Relaxed structures from a DFT study of the reaction O-HfCl3* + glycol → O-HfCl2(OCH2CH2OH)* + HCl (co-reactant's ligand exchange; following O-H* + HfCl4 → O-HfCl3* + HCl; the grafted Hf is bonded to one O and one OH of the surface) on α-cristobalite SiO2(101) with 4.9 single silanols per nm²

They can include metastable forms and reference structures, such as a clean host or a free molecule. Learned potentials proposed many of the starting structures, and made any amorphous part.

A slab (C2Cl3H21HfO66Si32), relaxed in r2SCAN+rVV10 with the first 40 atoms held:
125
Lattice="12.8567 0 0 -2.0524 12.6918 0 0 0 25" pbc="T T F"
H 7.08 2.814 6
H 3.353 5.987 6
H -0.375 9.16 6
H 8.755 12.333 6
H 1.73 0.184 6.474
H 10.859 3.357 6.474
H 7.132 6.53 6.474
H 3.405 9.703 6.474
O 5.86 1.102 7.332
O 2.133 4.275 7.332
O 11.262 7.448 7.332
O 7.535 10.621 7.332
Si 6.589 2.542 7.355
Si 2.862 5.715 7.355
Si -0.866 8.888 7.355
Si 8.264 12.061 7.355
Si 2.254 0.295 7.843
O 9.267 0.518 7.774
Si 11.383 3.467 7.843
O 5.539 3.691 7.774
Si 7.656 6.64 7.843
O 1.812 6.864 7.774
Si 3.929 9.813 7.843
O 10.941 10.037 7.774
O 0 2.816 7.898
O 9.129 5.989 7.898
O 5.402 9.162 7.898
O 1.675 12.335 7.898
Si 5.232 0.017 8.345
O 2.383 1.84 8.29
Si 1.505 3.19 8.345
O 11.512 5.013 8.29
Si 10.634 6.363 8.345
O 7.785 8.186 8.29
Si 6.907 9.536 8.345
O 4.058 11.358 8.29
O 7.806 2.577 8.414
O 4.078 5.75 8.414
O 0.351 8.923 8.414
O 9.481 12.096 8.414
Si 9.106 1.719 8.856
O 10.407 2.676 8.864
Si 5.377 4.89 8.851
O 6.679 5.847 8.863
Si 1.649 8.064 8.85
O 2.952 9.02 8.863
Si 10.785 11.238 8.853
O -0.776 12.2 8.862
O 5.224 0.671 9.823
O 1.519 3.85 9.81
O 10.625 7.01 9.827
O 6.941 10.183 9.818
O 5.186 4.29 10.338
O 1.445 7.476 10.339
O 8.927 1.154 10.364
O 10.64 10.656 10.356
O 0.051 2.208 11.237
Si 0.841 3.622 11.248
O 5.487 8.525 11.237
Si 4.562 0.449 11.276
O 9.215 5.342 11.271
Si 9.988 6.766 11.287
Si 6.274 9.935 11.259
O 1.717 11.729 11.262
O -0.174 4.833 11.575
O 5.254 11.148 11.575
O 3.576 1.664 11.659
O 8.962 7.959 11.672
Si 9.407 1.358 11.901
Si 5.671 4.53 11.866
Si 1.944 7.693 11.866
Si -1.745 10.903 11.89
O 7.135 3.901 12.116
O 3.414 7.066 12.079
O 10.88 0.758 12.159
O 5.817 6.102 12.182
O 2.075 9.265 12.209
O -0.289 10.29 12.21
O -1.637 12.477 12.222
O 9.505 2.918 12.296
Si 4.958 7.457 12.344
O 5.756 0.43 12.374
Si 12.43 1.152 12.376
O 2.005 3.659 12.361
Si 8.67 4.298 12.393
O 11.163 6.81 12.394
O 7.444 9.983 12.373
Si 1.274 10.654 12.398
Si -0.378 5.939 12.744
Si 5.022 12.274 12.705
O 8.36 0.546 12.848
Si 3.324 2.821 12.777
O 4.612 3.797 12.843
O 0.9 6.925 12.834
Si 8.774 9.145 12.758
O 10.031 10.149 12.829
O -0.183 1.813 13.843
O 5.268 8.07 13.805
O 1.683 11.289 13.831
O 8.841 4.983 13.861
O 4.691 11.484 14.128
H 0.726 1.78 14.178
O 2.909 2.205 14.215
H 9.745 5.026 14.201
O -0.726 5.207 14.155
H -0.323 4.35 14.327
H 8.307 7.608 14.317
O 8.534 8.543 14.263
H 4.542 8.326 14.397
H 5.467 10.969 14.533
H 3.609 1.841 14.783
H 7.22 9.63 15.006
O 6.648 10.365 15.303
Hf 2.797 11.435 15.405
Cl 5.423 1.096 15.65
Cl 3.017 9.003 15.681
H 5.848 12.606 16.423
C 6.878 10.721 16.657
H 7.868 11.172 16.783
O 4.5 11.178 16.941
Cl 1.125 11.581 17.048
C 5.833 11.727 17.067
H 4.488 10.256 17.237
H 6.823 9.831 17.298
H 5.99 12.038 18.102

A slab (C2Cl3H21HfO66Si32), relaxed in r2SCAN+rVV10 with the first 40 atoms held:
125
Lattice="12.8567 0 0 -2.0524 12.6918 0 0 0 25" pbc="T T F"
H 7.08 2.814 6
H 3.353 5.987 6
H -0.375 9.16 6
H 8.755 12.333 6
H 1.73 0.184 6.474
H 10.859 3.357 6.474
H 7.132 6.53 6.474
H 3.405 9.703 6.474
O 5.86 1.102 7.332
O 2.133 4.275 7.332
O 11.262 7.448 7.332
O 7.535 10.621 7.332
Si 6.589 2.542 7.355
Si 2.862 5.715 7.355
Si -0.866 8.888 7.355
Si 8.264 12.061 7.355
Si 2.254 0.295 7.843
O 9.267 0.518 7.774
Si 11.383 3.467 7.843
O 5.539 3.691 7.774
Si 7.656 6.64 7.843
O 1.812 6.864 7.774
Si 3.929 9.813 7.843
O 10.941 10.037 7.774
O 0 2.816 7.898
O 9.129 5.989 7.898
O 5.402 9.162 7.898
O 1.675 12.335 7.898
Si 5.232 0.017 8.345
O 2.383 1.84 8.29
Si 1.505 3.19 8.345
O 11.512 5.013 8.29
Si 10.634 6.363 8.345
O 7.785 8.186 8.29
Si 6.907 9.536 8.345
O 4.058 11.358 8.29
O 7.806 2.577 8.414
O 4.078 5.75 8.414
O 0.351 8.923 8.414
O 9.481 12.096 8.414
Si 1.646 8.064 8.847
Si 9.104 1.717 8.861
O 10.407 2.672 8.865
Si 5.378 4.895 8.857
O 6.682 5.847 8.863
O 2.954 9.016 8.865
Si 10.784 11.237 8.855
O -0.776 12.199 8.861
O 5.207 0.66 9.825
O 1.518 3.832 9.821
O 10.626 7.002 9.828
O 7.004 10.184 9.812
O 1.407 7.477 10.33
O 8.908 1.154 10.37
O 5.19 4.36 10.371
O 10.635 10.653 10.355
O 5.522 8.49 11.145
O 0.035 2.189 11.242
Si 6.302 9.906 11.225
Si 4.551 0.437 11.282
Si 0.833 3.599 11.257
O 9.237 5.308 11.274
Si 9.986 6.747 11.284
O 1.691 11.729 11.294
O 5.254 11.108 11.491
O -0.178 4.814 11.581
O 3.589 1.669 11.666
O 8.948 7.932 11.658
Si 9.37 1.327 11.917
Si 5.648 4.582 11.913
Si 1.912 7.695 11.851
Si 11.085 10.886 11.897
O 3.393 7.069 12.01
O 10.853 0.749 12.16
O 7.115 3.969 12.163
O 2.051 9.261 12.202
O -0.315 10.277 12.223
O -1.669 12.459 12.239
O 9.434 2.88 12.345
O 5.762 6.145 12.317
Si 4.915 7.516 12.291
O 5.77 0.405 12.35
Si 12.404 1.137 12.382
O 1.986 3.625 12.385
Si 8.667 4.3 12.419
O 11.161 6.803 12.393
O 7.411 9.931 12.4
Si 1.246 10.647 12.427
Si -0.386 5.925 12.746
Si 5.004 12.196 12.654
O 8.344 0.458 12.845
Si 3.322 2.81 12.794
O 0.897 6.908 12.832
Si 8.754 9.096 12.772
O 9.995 10.125 12.818
O 4.588 3.814 12.857
O 5.088 8.394 13.656
O -0.218 1.804 13.848
O 8.889 5.012 13.869
H 4.928 10.318 13.882
O 1.648 11.249 13.871
O 4.631 11.25 13.983
H 0.677 1.738 14.21
O 2.944 2.178 14.234
H 9.795 5.002 14.209
O -0.742 5.199 14.157
H -0.326 4.352 14.348
H 8.558 7.485 14.312
O 8.54 8.447 14.252
H 4.474 8.234 14.396
H 3.654 1.787 14.768
H 6.862 11.359 15.163
Cl 5.557 0.945 15.528
Hf 2.784 11.319 15.451
Cl 2.872 8.876 15.647
H 7.316 9.175 15.616
C 6.934 11.012 16.198
O 6.755 9.605 16.281
H 7.905 11.325 16.601
H 4.801 10.002 16.745
O 4.581 10.951 16.765
H 5.695 12.679 16.838
C 5.837 11.623 17.047
Cl 1.154 11.61 17.097
H 6.039 11.476 18.11

A slab (C2Cl3H21HfO66Si32), relaxed in r2SCAN+rVV10 with the first 40 atoms held:
125
Lattice="12.8567 0 0 -2.0524 12.6918 0 0 0 25" pbc="T T F"
H 7.08 2.814 6
H 3.353 5.987 6
H -0.375 9.16 6
H 8.755 12.333 6
H 1.73 0.184 6.474
H 10.859 3.357 6.474
H 7.132 6.53 6.474
H 3.405 9.703 6.474
O 5.86 1.102 7.332
O 2.133 4.275 7.332
O 11.262 7.448 7.332
O 7.535 10.621 7.332
Si 6.589 2.542 7.355
Si 2.862 5.715 7.355
Si -0.866 8.888 7.355
Si 8.264 12.061 7.355
Si 2.254 0.295 7.843
O 9.267 0.518 7.774
Si 11.383 3.467 7.843
O 5.539 3.691 7.774
Si 7.656 6.64 7.843
O 1.812 6.864 7.774
Si 3.929 9.813 7.843
O 10.941 10.037 7.774
O 0 2.816 7.898
O 9.129 5.989 7.898
O 5.402 9.162 7.898
O 1.675 12.335 7.898
Si 5.232 0.017 8.345
O 2.383 1.84 8.29
Si 1.505 3.19 8.345
O 11.512 5.013 8.29
Si 10.634 6.363 8.345
O 7.785 8.186 8.29
Si 6.907 9.536 8.345
O 4.058 11.358 8.29
O 7.806 2.577 8.414
O 4.078 5.75 8.414
O 0.351 8.923 8.414
O 9.481 12.096 8.414
Si 1.645 8.064 8.847
Si 9.104 1.717 8.86
O 10.407 2.672 8.865
Si 5.378 4.895 8.858
O 6.682 5.847 8.863
O 2.954 9.015 8.866
Si 10.784 11.238 8.855
O -0.775 12.198 8.861
O 5.21 0.649 9.831
O 1.522 3.836 9.818
O 10.628 7 9.829
O 7 10.183 9.814
O 1.399 7.474 10.326
O 8.909 1.154 10.369
O 5.19 4.362 10.373
O 10.631 10.657 10.356
O 5.524 8.477 11.139
O 0.05 2.175 11.226
Si 6.301 9.894 11.227
Si 4.557 0.424 11.289
Si 0.837 3.591 11.252
O 9.234 5.303 11.267
Si 9.988 6.739 11.283
O 1.689 11.72 11.302
O 5.252 11.091 11.509
O -0.184 4.798 11.578
O 3.6 1.66 11.672
O 8.95 7.924 11.66
Si 1.905 7.685 11.847
Si 9.375 1.327 11.915
Si 5.646 4.579 11.915
Si 11.081 10.884 11.899
O 3.387 7.06 11.996
O 10.86 0.753 12.152
O 7.114 3.968 12.165
O 2.044 9.251 12.201
O -0.321 10.268 12.221
O 9.436 2.881 12.344
O 5.759 6.143 12.324
Si 4.906 7.509 12.284
O -1.668 12.454 12.251
O 5.771 0.378 12.363
Si 12.41 1.138 12.376
O 1.991 3.621 12.377
Si 8.667 4.298 12.416
O 11.16 6.789 12.393
O 7.407 9.911 12.403
Si 1.239 10.635 12.43
Si -0.388 5.907 12.745
Si 5.017 12.187 12.668
O 8.349 0.459 12.84
Si 3.323 2.804 12.795
O 0.894 6.892 12.827
Si 8.756 9.087 12.773
O 9.991 10.12 12.817
O 4.588 3.809 12.86
O 5.045 8.384 13.659
O -0.21 1.829 13.831
O 8.89 5.016 13.864
H 4.994 10.318 13.903
O 1.634 11.232 13.88
O 4.675 11.242 14.014
H 0.685 1.763 14.194
O 2.933 2.174 14.232
H 9.796 5 14.204
O -0.739 5.174 14.154
H -0.361 4.302 14.313
H 8.552 7.472 14.307
H 4.32 8.285 14.311
O 8.549 8.435 14.254
H 3.637 1.754 14.755
Hf 2.787 11.25 15.449
Cl 5.498 0.896 15.515
Cl 2.764 8.793 15.551
H 7.503 9.407 15.582
H 5.582 8.391 16.226
O 6.982 9.927 16.215
H 5.451 11.235 16.191
O 4.648 10.968 16.677
C 6.099 9.064 16.916
Cl 1.283 11.454 17.221
C 5.107 9.965 17.619
H 6.627 8.462 17.665
H 4.234 9.419 17.967
H 5.575 10.498 18.447

A slab (C2Cl3H21HfO66Si32), relaxed in r2SCAN+rVV10 with the first 40 atoms held:
125
Lattice="12.8567 0 0 -2.0524 12.6918 0 0 0 25" pbc="T T F"
H 7.08 2.814 6
H 3.353 5.987 6
H -0.375 9.16 6
H 8.755 12.333 6
H 1.73 0.184 6.474
H 10.859 3.357 6.474
H 7.132 6.53 6.474
H 3.405 9.703 6.474
O 5.86 1.102 7.332
O 2.133 4.275 7.332
O 11.262 7.448 7.332
O 7.535 10.621 7.332
Si 6.589 2.542 7.355
Si 2.862 5.715 7.355
Si -0.866 8.888 7.355
Si 8.264 12.061 7.355
Si 2.254 0.294 7.843
O 9.266 0.518 7.774
Si 11.383 3.467 7.843
O 5.539 3.691 7.774
Si 7.656 6.64 7.843
O 1.812 6.864 7.774
Si 3.929 9.813 7.843
O 10.942 10.037 7.774
O 0 2.816 7.898
O 9.129 5.989 7.898
O 5.402 9.162 7.898
O 1.675 12.335 7.898
Si 5.232 0.017 8.345
O 2.383 1.84 8.29
Si 1.505 3.19 8.345
O 11.512 5.013 8.29
Si 10.634 6.363 8.345
O 7.785 8.186 8.29
Si 6.907 9.536 8.345
O 4.058 11.358 8.29
O 7.806 2.577 8.414
O 4.078 5.75 8.414
O 0.351 8.923 8.414
O 9.48 12.096 8.414
Si 9.106 1.719 8.856
O 10.407 2.675 8.864
Si 5.376 4.889 8.85
O 6.678 5.847 8.864
Si 1.65 8.064 8.85
O 2.952 9.021 8.864
Si 10.785 11.238 8.854
O -0.776 12.2 8.862
O 5.223 0.672 9.823
O 1.517 3.854 9.809
O 10.622 7.014 9.826
O 6.94 10.181 9.819
O 5.186 4.276 10.332
O 1.448 7.48 10.34
O 8.93 1.153 10.364
O 10.644 10.654 10.356
O 0.051 2.218 11.243
Si 0.841 3.632 11.248
Si 4.564 0.457 11.278
O 9.209 5.353 11.273
Si 9.984 6.775 11.286
O 5.475 8.543 11.252
Si 6.272 9.946 11.263
O 1.72 11.737 11.27
O -0.171 4.845 11.575
O 5.258 11.166 11.574
O 3.577 1.672 11.659
O 8.961 7.971 11.674
Si 9.413 1.364 11.899
Si 5.675 4.526 11.855
Si 1.947 7.7 11.866
Si -1.741 10.908 11.889
O 7.137 3.897 12.113
O 5.823 6.102 12.144
O 3.415 7.069 12.082
O 10.884 0.76 12.158
O 2.08 9.271 12.208
O -0.285 10.296 12.214
O -1.632 12.482 12.211
O 9.514 2.927 12.285
Si 4.963 7.449 12.343
O 5.759 0.445 12.375
Si 12.433 1.155 12.377
O 2.008 3.671 12.358
Si 8.671 4.301 12.391
O 11.16 6.819 12.392
O 7.443 9.996 12.376
Si 1.279 10.659 12.403
Si -0.379 5.951 12.743
Si 5.027 12.289 12.708
O 8.365 0.56 12.849
Si 3.324 2.831 12.774
O 4.614 3.805 12.84
O 0.9 6.936 12.834
Si 8.774 9.157 12.759
O 10.032 10.159 12.83
O -0.178 1.804 13.848
O 5.299 8.004 13.819
O 1.693 11.29 13.838
O 8.84 4.979 13.862
O 4.696 11.503 14.129
H 0.732 1.775 14.179
O 2.904 2.218 14.212
H 9.744 5.022 14.201
O -0.731 5.225 14.156
H 8.289 7.627 14.318
O 8.529 8.56 14.266
H -0.29 4.394 14.36
H 4.604 8.345 14.404
H 5.451 10.964 14.55
H 3.601 1.86 14.787
H 7.151 9.576 14.993
O 6.477 10.177 15.366
Hf 2.806 11.433 15.413
Cl 5.425 1.133 15.642
Cl 3.102 9.056 15.711
C 6.79 10.59 16.689
H 7.239 11.591 16.673
O 4.534 11.481 16.958
Cl 1.112 11.615 17.031
H 7.51 9.903 17.141
H 4.797 12.405 17.072
H 5.057 9.601 17.495
C 5.524 10.583 17.511
H 5.727 10.879 18.543

A slab (C2Cl2H20HfO66Si32), relaxed in r2SCAN+rVV10 with the first 40 atoms held:
123
Lattice="12.8567 0 0 -2.0524 12.6918 0 0 0 25" pbc="T T F"
H 7.08 2.814 6
H 3.353 5.987 6
H -0.375 9.16 6
H 8.755 12.333 6
H 1.73 0.184 6.474
H 10.859 3.357 6.474
H 7.132 6.53 6.474
H 3.405 9.703 6.474
O 5.86 1.102 7.332
O 2.133 4.275 7.332
O 11.262 7.448 7.332
O 7.535 10.621 7.332
Si 6.589 2.542 7.355
Si 2.862 5.715 7.355
Si -0.866 8.888 7.355
Si 8.264 12.061 7.355
Si 2.254 0.295 7.843
O 9.267 0.518 7.774
Si 11.383 3.467 7.843
O 5.539 3.691 7.774
Si 7.656 6.64 7.843
O 1.812 6.864 7.774
Si 3.929 9.813 7.843
O 10.941 10.037 7.774
O 0 2.816 7.898
O 9.129 5.989 7.898
O 5.402 9.162 7.898
O 1.675 12.335 7.898
Si 5.232 0.017 8.345
O 2.383 1.84 8.29
Si 1.505 3.19 8.345
O 11.512 5.013 8.29
Si 10.634 6.363 8.345
O 7.785 8.186 8.29
Si 6.907 9.536 8.345
O 4.058 11.358 8.29
O 7.806 2.577 8.414
O 4.078 5.75 8.414
O 0.351 8.923 8.414
O 9.481 12.096 8.414
Si 1.647 8.063 8.847
Si 9.106 1.718 8.854
O 10.407 2.675 8.865
Si 5.377 4.894 8.854
O 6.681 5.846 8.864
O 2.952 9.018 8.866
Si 10.784 11.238 8.853
O -0.774 12.197 8.862
O 5.222 0.661 9.826
O 1.532 3.849 9.811
O 10.634 6.994 9.831
O 6.952 10.178 9.824
O 1.424 7.463 10.328
O 8.926 1.137 10.356
O 5.183 4.338 10.36
O 10.624 10.663 10.353
O 0.084 2.178 11.217
Si 0.856 3.601 11.247
O 5.527 8.473 11.203
Si 4.58 0.429 11.286
O 9.221 5.347 11.309
Si 9.998 6.77 11.296
Si 6.307 9.89 11.268
O 1.762 11.698 11.3
O -0.174 4.797 11.578
O 8.989 7.981 11.645
O 5.263 11.083 11.614
O 3.587 1.636 11.671
Si 1.934 7.659 11.849
Si 9.425 1.344 11.886
Si 5.667 4.537 11.894
Si -1.744 10.888 11.883
O 3.411 7.027 12.026
O 10.9 0.75 12.13
O 7.132 3.902 12.116
O 2.081 9.223 12.212
O -0.285 10.255 12.15
O -1.615 12.459 12.234
O 9.501 2.903 12.279
O 5.791 6.097 12.304
Si 4.933 7.464 12.326
O 5.803 0.436 12.355
Si 12.45 1.135 12.363
O 2.018 3.638 12.365
Si 8.67 4.285 12.407
O 11.182 6.797 12.395
O 7.443 9.923 12.411
Si 1.27 10.609 12.403
Si -0.376 5.905 12.747
Si 5.049 12.254 12.692
O 8.388 0.519 12.838
Si 3.328 2.792 12.789
O 0.914 6.881 12.832
Si 8.803 9.117 12.796
O 10.042 10.148 12.832
O 4.621 3.767 12.854
O 5.138 8.271 13.723
O -0.178 1.825 13.821
O 8.806 4.903 13.902
O 1.619 11.187 13.868
O 4.684 11.508 14.147
H 0.719 1.767 14.182
O 2.948 2.175 14.231
H 9.698 5.092 14.219
O -0.71 5.167 14.157
H -0.389 4.266 14.273
O 8.697 8.48 14.276
H 5.124 10.653 14.285
H 8.032 7.801 14.42
H 4.527 8.192 14.466
H 3.664 1.668 14.68
O 5.023 0.836 15.199
H 6.957 1.545 15.217
Hf 2.711 11.575 15.427
C 6.037 1.605 15.811
H 5.737 2.655 15.869
Cl 3.601 9.427 16.17
O 4.293 12.297 16.967
Cl 1.046 11.72 17.094
C 6.263 1.038 17.193
H 7.191 1.393 17.644
H 5.411 1.244 17.846
H 4.356 11.81 17.795

A slab (C2Cl2H20HfO66Si32), relaxed in r2SCAN+rVV10 with the first 40 atoms held:
123
Lattice="12.8567 0 0 -2.0524 12.6918 0 0 0 25" pbc="T T F"
H 7.08 2.814 6
H 3.353 5.987 6
H -0.375 9.16 6
H 8.755 12.333 6
H 1.73 0.184 6.474
H 10.859 3.357 6.474
H 7.132 6.53 6.474
H 3.405 9.703 6.474
O 5.86 1.102 7.332
O 2.133 4.275 7.332
O 11.262 7.448 7.332
O 7.535 10.621 7.332
Si 6.589 2.542 7.355
Si 2.862 5.715 7.355
Si -0.866 8.888 7.355
Si 8.264 12.061 7.355
Si 2.254 0.295 7.843
O 9.267 0.518 7.774
Si 11.383 3.467 7.843
O 5.539 3.691 7.774
Si 7.656 6.64 7.843
O 1.812 6.864 7.774
Si 3.929 9.813 7.843
O 10.941 10.037 7.774
O 0 2.816 7.898
O 9.129 5.989 7.898
O 5.402 9.162 7.898
O 1.675 12.335 7.898
Si 5.232 0.017 8.345
O 2.383 1.84 8.29
Si 1.505 3.19 8.345
O 11.512 5.013 8.29
Si 10.634 6.363 8.345
O 7.785 8.186 8.29
Si 6.907 9.536 8.345
O 4.058 11.358 8.29
O 7.806 2.577 8.414
O 4.078 5.75 8.414
O 0.351 8.923 8.414
O 9.481 12.096 8.414
Si 1.644 8.062 8.848
Si 9.099 1.718 8.853
O 10.407 2.667 8.866
Si 5.38 4.897 8.85
O 6.683 5.85 8.863
O 2.952 9.014 8.867
Si 10.783 11.24 8.858
O -0.773 12.196 8.861
O 5.242 0.649 9.833
O 1.557 3.802 9.836
O 10.651 6.996 9.828
O 6.97 10.162 9.828
O 8.84 1.149 10.344
O 1.399 7.456 10.324
O 5.197 4.364 10.364
O 10.624 10.689 10.367
O 0.048 2.139 11.205
O 5.503 8.473 11.198
O 1.752 11.664 11.249
Si 4.587 0.387 11.28
Si 0.866 3.532 11.266
O 9.262 5.289 11.256
Si 10.016 6.726 11.284
Si 6.314 9.873 11.265
O -0.138 4.753 11.582
O 8.986 7.914 11.648
O 5.275 11.073 11.587
O 3.597 1.597 11.667
Si 1.908 7.637 11.845
Si 9.371 1.308 11.866
Si 5.681 4.567 11.895
Si 11.082 10.897 11.912
O 10.838 0.667 11.982
O 3.39 7.007 11.995
O 7.146 3.944 12.123
O 2.042 9.199 12.221
O -0.305 10.281 12.177
Si 12.347 1.122 12.347
O 9.486 2.859 12.297
O 5.773 6.12 12.347
Si 4.897 7.476 12.319
O -1.684 12.458 12.321
O 5.77 0.368 12.392
O 2.001 3.51 12.424
Si 8.701 4.269 12.391
O 11.192 6.742 12.392
O 7.439 9.865 12.419
Si 1.26 10.603 12.382
Si 5.039 12.201 12.709
O 8.358 0.49 12.844
Si 3.379 2.754 12.783
O 4.623 3.778 12.824
Si -0.367 5.849 12.752
O 0.91 6.845 12.842
Si 8.798 9.051 12.797
O 10.021 10.104 12.829
O 5.011 8.342 13.7
O 12.427 1.904 13.761
O 1.66 11.22 13.818
O 8.889 4.955 13.854
O -0.693 5.082 14.148
H 4.995 10.443 14.114
O 4.68 11.367 14.11
H -0.47 4.141 14.183
H 9.791 4.993 14.198
O 3.218 2.118 14.275
H 8.427 7.461 14.317
O 8.688 8.386 14.263
H 0.045 1.449 14.502
H 4.553 8.074 14.503
H 4.046 2.002 14.774
H 1.976 1.094 15.062
O 1.17 0.674 15.417
Hf 2.702 11.57 15.407
Cl 5.74 1.053 15.751
Cl 3.561 9.558 16.345
H -0.631 11.009 16.59
O 1.248 11.808 16.578
C 1.317 0.446 16.813
C -0.062 11.808 17.078
H 0.317 0.43 17.251
H 1.888 1.257 17.276
H -0.039 11.617 18.157

A slab (C2Cl2H20HfO66Si32), relaxed in r2SCAN+rVV10 with the first 40 atoms held:
123
Lattice="12.8567 0 0 -2.0524 12.6918 0 0 0 25" pbc="T T F"
H 7.08 2.814 6
H 3.353 5.987 6
H -0.375 9.16 6
H 8.755 12.333 6
H 1.73 0.184 6.474
H 10.859 3.357 6.474
H 7.132 6.53 6.474
H 3.405 9.703 6.474
O 5.86 1.102 7.332
O 2.133 4.275 7.332
O 11.262 7.448 7.332
O 7.535 10.621 7.332
Si 6.589 2.542 7.355
Si 2.862 5.715 7.355
Si -0.866 8.888 7.355
Si 8.264 12.061 7.355
Si 2.254 0.294 7.843
O 9.266 0.518 7.774
Si 11.383 3.467 7.843
O 5.539 3.691 7.774
Si 7.656 6.64 7.843
O 1.812 6.864 7.774
Si 3.929 9.813 7.843
O 10.942 10.037 7.774
O 0 2.816 7.898
O 9.129 5.989 7.898
O 5.402 9.162 7.898
O 1.675 12.335 7.898
Si 5.232 0.017 8.345
O 2.383 1.84 8.29
Si 1.505 3.19 8.345
O 11.512 5.013 8.29
Si 10.634 6.363 8.345
O 7.785 8.186 8.29
Si 6.907 9.536 8.345
O 4.058 11.358 8.29
O 7.806 2.577 8.414
O 4.078 5.75 8.414
O 0.351 8.923 8.414
O 9.48 12.096 8.414
Si 1.649 8.063 8.848
Si 9.107 1.718 8.853
O 10.407 2.675 8.865
Si 5.376 4.892 8.853
O 6.68 5.847 8.864
O 2.952 9.02 8.865
Si 10.783 11.238 8.853
O -0.775 12.197 8.862
O 5.225 0.665 9.824
O 1.527 3.852 9.81
O 10.629 6.996 9.83
O 6.943 10.184 9.822
O 1.445 7.465 10.333
O 8.931 1.134 10.354
O 5.18 4.32 10.351
O 10.624 10.66 10.352
O 0.08 2.196 11.232
O 5.522 8.492 11.219
Si 4.577 0.444 11.283
Si 0.855 3.617 11.251
O 9.213 5.369 11.328
Si 9.995 6.789 11.299
Si 6.301 9.909 11.269
O 1.755 11.715 11.298
O -0.167 4.819 11.583
O 8.993 8.006 11.644
O 5.259 11.105 11.617
O 3.585 1.653 11.662
Si 9.433 1.355 11.88
Si 5.676 4.528 11.879
Si 1.948 7.674 11.855
Si -1.74 10.892 11.881
O 10.904 0.752 12.135
O 7.137 3.885 12.098
O 3.423 7.046 12.062
O -0.281 10.258 12.149
O 2.092 9.242 12.205
O -1.609 12.465 12.218
O 9.518 2.917 12.255
O 5.811 6.092 12.258
Si 4.957 7.458 12.336
O 5.794 0.452 12.36
Si 12.454 1.138 12.367
O 2.022 3.657 12.365
Si 8.669 4.286 12.407
O 11.184 6.819 12.394
O 7.445 9.955 12.404
Si 1.272 10.62 12.399
Si -0.372 5.93 12.749
Si 5.049 12.281 12.691
O 8.388 0.545 12.836
Si 3.33 2.806 12.784
O 0.918 6.906 12.835
Si 8.798 9.14 12.795
O 10.05 10.155 12.839
O 4.627 3.776 12.852
O -0.17 1.805 13.834
O 5.221 8.201 13.757
O 8.781 4.871 13.914
O 1.62 11.199 13.864
H 0.732 1.758 14.184
O 2.949 2.184 14.224
H 9.658 5.112 14.234
O -0.709 5.204 14.163
O 4.689 11.555 14.157
H -0.351 4.323 14.312
O 8.654 8.506 14.273
H 7.858 7.995 14.447
H 5.19 10.749 14.356
H 4.565 8.219 14.467
H 3.662 1.678 14.678
O 4.997 0.846 15.229
H 6.923 1.58 15.25
Hf 2.709 11.58 15.425
C 6.005 1.616 15.85
H 5.692 2.661 15.931
Cl 3.632 9.429 16.132
O 4.293 12.291 16.97
Cl 1.054 11.668 17.106
C 6.247 1.027 17.221
H 7.172 1.386 17.673
H 4.362 11.791 17.791
H 5.396 1.21 17.882
